Relaxed crystal structures

GdIr (Fm-3m), relaxed in r2SCAN:
{"group": "Fm-3m", "cell": {"a": 5.687}, "sites": [["Gd", "4a", 0, 0, 0], ["Ir", "4b", 0.5, 0.5, 0.5]]}

GdPt (Cmcm), relaxed in r2SCAN:
{"group": "Cmcm", "cell": {"a": 3.826, "b": 10.682, "c": 4.437}, "sites": [["Gd", "4c", 0, 0.1384, 0.25], ["Pt", "4c", 0, 0.412, 0.25]]}

GdPt (I41/amd), relaxed in r2SCAN:
{"group": "I4_1/amd", "origin": 2, "cell": {"a": 4.069, "c": 22.072}, "sites": [["Gd", "8e", 0, 0.25, 0.1789], ["Pt", "8e", 0, 0.25, 0.0452]]}
